Relaxed structures: Pm-3m NdHg(100) on Fm-3m LaSe(100)

5 cells of NdHg(100) on 4 of LaSe(100), with [02-1] along [011]; the film is strained by +1.2% and +1.2% in the plane and −2.4% along its normal. The learned potential PET-MAD placed the film on the substrate, for up to three pairs of terminations. DFT then relaxed up to 6 Å on each side of the interface, with the rest of the substrate held and the rest of the film rigid, and the same atoms of each slab alone.

The interface (20 Hg, 16 La, 20 Nd and 16 Se atoms), relaxed in r2SCAN+rVV10:
72
Lattice="8.6033 0 0 0 8.6033 0 0 0 40.32" pbc="T T F"
Se 4.301 0.008 7.221
Se 8.602 0.008 7.221
Se 4.301 4.31 7.221
Se 8.602 4.31 7.221
La 2.149 2.159 7.515
La 6.45 2.159 7.515
La 2.149 6.461 7.515
La 6.45 6.461 7.515
La -0.001 0.003 10.372
La 4.301 0.003 10.372
Se 2.15 2.154 10.416
Se 6.451 2.154 10.416
La -0.001 4.304 10.372
La 4.301 4.304 10.372
Se 2.15 6.455 10.416
Se 6.451 6.455 10.416
Se 0 0.002 13.436
La 6.452 2.148 13.425
La 2.156 2.153 13.424
Se 4.302 4.304 13.436
La 2.151 6.459 13.426
La 6.449 6.455 13.427
Se 4.302 0.002 13.458
Se 0 4.303 13.46
La 4.303 4.304 16.434
La 0.002 8.602 16.433
La 4.302 0.004 16.526
Se 6.47 2.134 16.454
Se 2.167 2.169 16.451
La 8.602 4.306 16.514
Se 6.433 6.44 16.453
Se 2.138 6.472 16.451
Nd 7.172 1.878 19.343
Nd 2.415 2.876 19.337
Nd 6.176 5.754 19.345
Nd 1.448 6.721 19.339
Nd 4.293 0.001 20.265
Hg 8.597 4.31 20.884
Hg 1.303 0.75 21.237
Hg 5.043 2.992 21.242
Hg 3.555 5.629 21.271
Hg 7.269 7.864 21.275
Nd 7.633 1.845 23.155
Nd 2.465 3.33 23.15
Nd 6.133 5.271 23.157
Nd 0.971 6.779 23.152
Nd 4.305 0.009 23.334
Hg 1.721 0.866 25.039
Hg 5.162 2.587 25.039
Hg 0 4.307 25.039
Hg 3.442 6.028 25.039
Hg 6.883 7.748 25.039
Nd 4.302 0.006 26.894
Nd 7.743 1.726 26.894
Nd 2.581 3.447 26.894
Nd 6.023 5.168 26.894
Nd 0.861 6.888 26.894
Hg 1.726 0.869 28.883
Hg 5.167 2.59 28.883
Hg 0.005 4.31 28.883
Hg 3.447 6.031 28.883
Hg 6.888 7.752 28.883
Nd 7.746 1.717 30.844
Nd 2.585 3.438 30.844
Nd 6.026 5.158 30.844
Nd 0.864 6.879 30.844
Nd 4.305 8.599 30.844
Hg 1.723 0.856 32.64
Hg 5.164 2.577 32.64
Hg 0.002 4.298 32.64
Hg 3.444 6.018 32.64
Hg 6.885 7.739 32.64

The strained slab of Pm-3m NdHg(100) alone (20 Hg and 20 Nd atoms), relaxed in r2SCAN+rVV10:
40
Lattice="8.6033 0 0 0 8.6033 0 0 0 26.88" pbc="T T F"
Nd 4.299 0.025 7.212
Nd 7.743 1.766 7.2
Nd 2.587 3.462 7.211
Nd 6.009 5.198 7.224
Nd 0.853 6.913 7.188
Hg 1.709 0.882 8.738
Hg 5.165 2.603 8.747
Hg 0.005 4.342 8.734
Hg 3.416 6.055 8.745
Hg 6.891 7.787 8.733
Nd 4.298 0.029 10.719
Nd 7.74 1.759 10.72
Nd 2.577 3.471 10.719
Nd 6.017 5.198 10.717
Nd 0.85 6.917 10.722
Hg 1.715 0.895 12.546
Hg 5.156 2.616 12.546
Hg 8.598 4.336 12.546
Hg 3.436 6.057 12.546
Hg 6.877 7.777 12.546
Nd 4.296 0.035 14.401
Nd 7.737 1.755 14.401
Nd 2.575 3.476 14.401
Nd 6.017 5.197 14.401
Nd 0.855 6.917 14.401
Hg 1.72 0.898 16.389
Hg 5.161 2.619 16.389
Hg -0.001 4.339 16.389
Hg 3.441 6.06 16.389
Hg 6.882 7.78 16.389
Nd 4.299 0.025 18.351
Nd 7.74 1.746 18.351
Nd 2.578 3.466 18.351
Nd 6.02 5.187 18.351
Nd 0.858 6.908 18.351
Hg 1.717 0.885 20.146
Hg 5.158 2.606 20.146
Hg 8.6 4.327 20.146
Hg 3.438 6.047 20.146
Hg 6.879 7.768 20.146

The interface (20 Hg, 16 La, 20 Nd and 16 Se atoms), relaxed in r2SCAN+rVV10:
72
Lattice="8.6033 0 0 0 8.6033 0 0 0 40.32" pbc="T T F"
Se 4.301 0.008 7.389
Se 8.602 0.008 7.389
Se 4.301 4.31 7.389
Se 8.602 4.31 7.389
La 2.149 2.159 7.683
La 6.45 2.159 7.683
La 2.149 6.461 7.683
La 6.45 6.461 7.683
La -0.001 0.003 10.54
La 4.301 0.003 10.54
La -0.001 4.304 10.54
La 4.301 4.304 10.54
Se 2.15 2.154 10.584
Se 6.451 2.154 10.584
Se 2.15 6.455 10.584
Se 6.451 6.455 10.584
La 2.164 2.147 13.529
La 6.446 2.151 13.531
La 2.166 6.468 13.53
La 6.448 6.47 13.533
Se 0.004 0.009 13.728
Se 0.005 4.308 13.681
Se 4.305 4.309 13.729
Se 4.307 0.008 13.764
Se 6.469 2.149 16.517
Se 2.184 2.163 16.514
Se 2.156 6.49 16.511
Se 6.446 6.455 16.518
La 0.003 4.305 16.785
La 0.022 0 16.933
La 4.295 4.33 16.936
La 4.339 0.016 17.187
Hg 1.907 1 19.548
Hg 5.195 2.642 19.594
Hg 3.573 6.246 19.583
Hg 6.886 8.002 19.62
Hg 0.185 4.541 19.82
Nd 6.1 5.325 21.219
Nd 7.875 1.9 21.267
Nd 2.759 3.628 21.315
Nd 0.958 7.17 21.282
Nd 4.383 0.17 21.462
Hg 0.101 4.519 23.098
Hg 7.023 7.921 23.142
Hg 1.781 1.092 23.195
Hg 5.33 2.82 23.166
Hg 3.547 6.173 23.159
Nd 4.413 0.204 25.023
Nd 7.854 1.925 25.023
Nd 2.693 3.646 25.023
Nd 6.134 5.366 25.023
Nd 0.972 7.087 25.023
Hg 1.832 1.065 26.878
Hg 5.274 2.785 26.878
Hg 0.112 4.506 26.878
Hg 3.553 6.226 26.878
Hg 6.994 7.947 26.878
Nd 4.414 0.201 28.811
Nd 7.855 1.922 28.811
Nd 2.693 3.643 28.811
Nd 6.135 5.363 28.811
Nd 0.973 7.084 28.811
Hg 1.837 1.06 30.918
Hg 5.278 2.781 30.918
Hg 0.116 4.501 30.918
Hg 3.557 6.222 30.918
Hg 6.999 7.943 30.918
Nd 4.418 0.194 32.662
Nd 7.86 1.915 32.662
Nd 2.698 3.635 32.662
Nd 6.139 5.356 32.662
Nd 0.977 7.077 32.662

The strained slab of Pm-3m NdHg(100) alone (20 Hg and 20 Nd atoms), relaxed in r2SCAN+rVV10:
40
Lattice="8.6033 0 0 0 8.6033 0 0 0 26.88" pbc="T T F"
Hg 1.851 1.077 7.02
Hg 5.292 2.798 7.02
Hg 0.13 4.519 7.02
Hg 3.572 6.239 7.02
Hg 7.013 7.96 7.02
Nd 4.432 0.217 8.741
Nd 7.874 1.937 8.741
Nd 2.712 3.658 8.741
Nd 6.153 5.379 8.741
Nd 0.991 7.099 8.741
Hg 1.851 1.082 10.636
Hg 5.292 2.802 10.636
Hg 0.13 4.523 10.636
Hg 3.571 6.244 10.636
Hg 7.013 7.964 10.636
Nd 4.431 0.222 12.492
Nd 7.872 1.942 12.492
Nd 2.711 3.663 12.492
Nd 6.152 5.384 12.492
Nd 0.99 7.105 12.492
Hg 1.85 1.082 14.348
Hg 5.292 2.803 14.348
Hg 0.13 4.524 14.348
Hg 3.571 6.244 14.348
Hg 7.012 7.965 14.348
Nd 4.432 0.219 16.281
Nd 7.873 1.94 16.281
Nd 2.711 3.66 16.281
Nd 6.152 5.381 16.281
Nd 0.99 7.102 16.281
Hg 1.855 1.078 18.388
Hg 5.296 2.798 18.388
Hg 0.134 4.519 18.388
Hg 3.575 6.24 18.388
Hg 7.016 7.96 18.388
Nd 4.436 0.212 20.132
Nd 7.878 1.932 20.132
Nd 2.716 3.653 20.132
Nd 6.157 5.374 20.132
Nd 0.995 7.094 20.132
